Relaxed surfaces of NiIrGe2 (Pmc21)

Miller indices refer to the conventional cell with roughly a = 3.5 Å, b = 6.1 Å, c = 5.5 Å. A slab's termination, or an adsorbate's site, needn't be the most stable one. Unless it was free, the lattice is the bulk crystal's, which may come from another functional.

A (110) slab (12 Ge, 6 Ir and 6 Ni atoms), relaxed in r2SCAN:
24
Lattice="5.4558 0 0 0 6.9798 0 0 0 22.484" pbc="T T F"
Ge 3.693 0.068 7.375
Ge 4.452 3.463 7.382
Ir 2.675 4.944 8.12
Ni 5.403 1.447 8.21
Ir 5.415 5.569 8.295
Ni 2.82 2.035 8.449
Ge 1.033 3.409 9.112
Ge 1.658 0.089 9.168
Ge 3.814 5.297 10.235
Ge 4.404 1.691 10.294
Ir 2.724 3.23 11.131
Ni 0.001 6.72 11.146
Ni 2.729 0.26 11.338
Ir 5.451 3.75 11.353
Ge 1.086 1.682 12.249
Ge 1.676 5.289 12.19
Ge 4.386 6.891 13.316
Ge 3.761 3.57 13.372
Ni 0.092 4.945 14.035
Ir 2.687 1.411 14.189
Ni 2.675 5.533 14.274
Ir 5.403 2.036 14.364
Ge 1.724 3.517 15.102
Ge 0.965 6.912 15.109

A (110) slab with H2O added as an adsorbate (24 Ge, 2 H, 12 Ir, 12 Ni and 1 O atoms), relaxed in r2SCAN with the first 24 atoms held:
51
Lattice="5.4558 6.9798 0 -5.4558 6.9798 0 0 0 22.484" pbc="T T F"
Ge -1.004 3.463 6.132
Ge -1.763 7.047 6.125
Ge 3.693 7.047 6.125
Ge -1.004 10.443 6.132
Ir -2.781 4.944 6.87
Ir 2.675 4.944 6.87
Ni -0.053 1.447 6.96
Ir -0.041 5.569 7.045
Ni -0.053 8.427 6.96
Ir -0.041 12.549 7.045
Ni -2.636 9.015 7.199
Ni 2.82 9.015 7.199
Ge 1.033 3.409 7.862
Ge -3.797 7.069 7.918
Ge 1.658 7.069 7.918
Ge 1.033 10.389 7.862
Ge -1.051 1.691 9.044
Ge -1.641 5.297 8.985
Ge 3.814 5.297 8.985
Ge -1.051 8.671 9.044
Ni 0.001 6.72 9.896
Ir -2.732 10.21 9.881
Ir 2.724 10.21 9.881
Ni 0.001 13.699 9.896
Ir 0.002 3.759 10.123
Ni -2.727 7.244 10.088
Ni 2.726 7.241 10.086
Ir -0.006 10.732 10.102
Ge -3.768 5.288 10.934
Ge 1.08 1.68 10.998
Ge 1.687 5.292 11.001
Ge 1.078 8.659 10.981
Ge -1.089 6.914 12.045
Ge 4.357 6.865 12.046
Ge -1.701 3.564 12.116
Ge -1.717 10.565 12.12
Ni 0.115 11.906 12.739
Ni 0.055 4.961 12.82
Ir -2.793 8.396 12.948
Ir 2.658 8.386 12.924
Ni -2.759 5.525 13.022
Ir -0.098 1.982 13.112
Ni 2.657 5.525 13.141
Ir -0.069 9.056 13.091
Ge 1.636 3.476 13.818
Ge -4.48 6.881 13.86
Ge 0.878 6.947 13.852
Ge 1.729 10.496 13.875
O 3.458 5.702 15.197
H 3.746 6.628 15.206
H -1.175 12.171 15.193

A (110) slab with H2O added as an adsorbate (24 Ge, 2 H, 12 Ir, 12 Ni and 1 O atoms), relaxed in r2SCAN with the first 24 atoms held:
51
Lattice="5.4558 6.9798 0 -5.4558 6.9798 0 0 0 22.484" pbc="T T F"
Ge -1.004 3.463 6.132
Ge -1.763 7.047 6.125
Ge 3.693 7.047 6.125
Ge -1.004 10.443 6.132
Ir -2.781 4.944 6.87
Ir 2.675 4.944 6.87
Ni -0.053 1.447 6.96
Ir -0.041 5.569 7.045
Ni -0.053 8.427 6.96
Ir -0.041 12.549 7.045
Ni -2.636 9.015 7.199
Ni 2.82 9.015 7.199
Ge 1.033 3.409 7.862
Ge -3.797 7.069 7.918
Ge 1.658 7.069 7.918
Ge 1.033 10.389 7.862
Ge -1.051 1.691 9.044
Ge -1.641 5.297 8.985
Ge 3.814 5.297 8.985
Ge -1.051 8.671 9.044
Ni 0.001 6.72 9.896
Ir -2.732 10.21 9.881
Ir 2.724 10.21 9.881
Ni 0.001 13.699 9.896
Ir -0.006 3.749 10.108
Ni -2.734 7.244 10.085
Ni 2.739 7.235 10.082
Ir -0.006 10.728 10.109
Ge -3.784 5.29 10.948
Ge 1.684 5.284 10.934
Ge 1.085 1.686 11.008
Ge 1.112 8.666 10.998
Ge -1.1 6.895 12.046
Ge -1.71 3.562 12.125
Ge 4.376 6.904 12.087
Ge -1.711 10.565 12.123
Ni 0.075 4.948 12.763
Ni 0.085 11.937 12.791
Ni -2.785 5.537 13.036
Ni 2.667 5.529 13.045
Ir -2.763 8.402 12.965
Ir 2.691 8.417 12.989
Ir -0.046 2.045 13.13
Ir -0.052 9.041 13.09
Ge 0.942 6.913 13.767
Ge 1.717 3.531 13.871
Ge -4.488 6.92 13.878
Ge 1.713 10.514 13.88
H -0.878 7.332 15.54
H -0.55 5.838 15.702
O -0.153 6.721 15.758

A (110) slab with NH3 added as an adsorbate (24 Ge, 3 H, 12 Ir, 1 N and 12 Ni atoms), relaxed in r2SCAN with the first 24 atoms held:
52
Lattice="5.4558 6.9798 0 -5.4558 6.9798 0 0 0 22.484" pbc="T T F"
Ge -1.004 3.463 6.132
Ge -1.763 7.047 6.125
Ge 3.693 7.047 6.125
Ge -1.004 10.443 6.132
Ir -2.781 4.944 6.87
Ir 2.675 4.944 6.87
Ni -0.053 1.447 6.96
Ir -0.041 5.569 7.045
Ni -0.053 8.427 6.96
Ir -0.041 12.549 7.045
Ni -2.636 9.015 7.199
Ni 2.82 9.015 7.199
Ge 1.033 3.409 7.862
Ge -3.797 7.069 7.918
Ge 1.658 7.069 7.918
Ge 1.033 10.389 7.862
Ge -1.051 1.691 9.044
Ge -1.641 5.297 8.985
Ge 3.814 5.297 8.985
Ge -1.051 8.671 9.044
Ni 0.001 6.72 9.896
Ir -2.732 10.21 9.881
Ir 2.724 10.21 9.881
Ni 0.001 13.699 9.896
Ir -0.008 3.746 10.108
Ni -2.738 7.244 10.082
Ni 2.743 7.232 10.078
Ir -0.007 10.726 10.11
Ge -3.787 5.291 10.948
Ge 1.685 5.283 10.928
Ge 1.082 1.686 11.005
Ge 1.121 8.664 10.995
Ge -1.72 3.571 12.131
Ge -1.1 6.894 12.053
Ge 4.384 6.914 12.097
Ge -1.72 10.576 12.128
Ni 0.077 4.949 12.748
Ni 0.085 11.941 12.794
Ir -2.768 8.407 12.941
Ni -2.795 5.544 13.037
Ni 2.672 5.537 13.033
Ir 2.692 8.419 12.996
Ir -0.046 2.061 13.124
Ir -0.056 9.049 13.068
Ge 0.941 6.912 13.765
Ge 1.72 3.544 13.896
Ge -4.485 6.937 13.892
Ge 1.706 10.512 13.891
N 0.321 6.752 15.783
H -0.683 6.916 15.776
H 0.512 5.826 16.155
H 0.769 7.458 16.359

A (110) slab with NH3 added as an adsorbate (24 Ge, 3 H, 12 Ir, 1 N and 12 Ni atoms), relaxed in r2SCAN with the first 24 atoms held:
52
Lattice="5.4558 6.9798 0 -5.4558 6.9798 0 0 0 22.484" pbc="T T F"
Ge -1.004 3.463 6.132
Ge -1.763 7.047 6.125
Ge 3.693 7.047 6.125
Ge -1.004 10.443 6.132
Ir -2.781 4.944 6.87
Ir 2.675 4.944 6.87
Ni -0.053 1.447 6.96
Ir -0.041 5.569 7.045
Ni -0.053 8.427 6.96
Ir -0.041 12.549 7.045
Ni -2.636 9.015 7.199
Ni 2.82 9.015 7.199
Ge 1.033 3.409 7.862
Ge -3.797 7.069 7.918
Ge 1.658 7.069 7.918
Ge 1.033 10.389 7.862
Ge -1.051 1.691 9.044
Ge -1.641 5.297 8.985
Ge 3.814 5.297 8.985
Ge -1.051 8.671 9.044
Ni 0.001 6.72 9.896
Ir -2.732 10.21 9.881
Ir 2.724 10.21 9.881
Ni 0.001 13.699 9.896
Ir 0.005 3.763 10.125
Ni -2.727 7.244 10.088
Ni 2.73 7.238 10.089
Ir -0.007 10.729 10.105
Ge -3.766 5.287 10.929
Ge 1.076 1.679 10.991
Ge 1.693 5.292 11.032
Ge 1.082 8.656 10.981
Ge -1.091 6.919 12.042
Ge 4.338 6.858 12.047
Ge -1.71 3.564 12.111
Ge -1.726 10.566 12.12
Ni 0.116 11.906 12.716
Ni 0.045 4.96 12.819
Ir -2.8 8.4 12.94
Ir 2.65 8.393 12.927
Ni -2.757 5.525 13.018
Ir -0.111 1.976 13.099
Ir -0.072 9.063 13.085
Ni 2.663 5.515 13.219
Ge 1.612 3.463 13.825
Ge -4.48 6.878 13.844
Ge 0.857 6.952 13.86
Ge 1.724 10.503 13.883
N 3.475 5.644 15.133
H 3.923 6.555 15.212
H -1.265 11.916 15.273
H 2.796 5.564 15.883
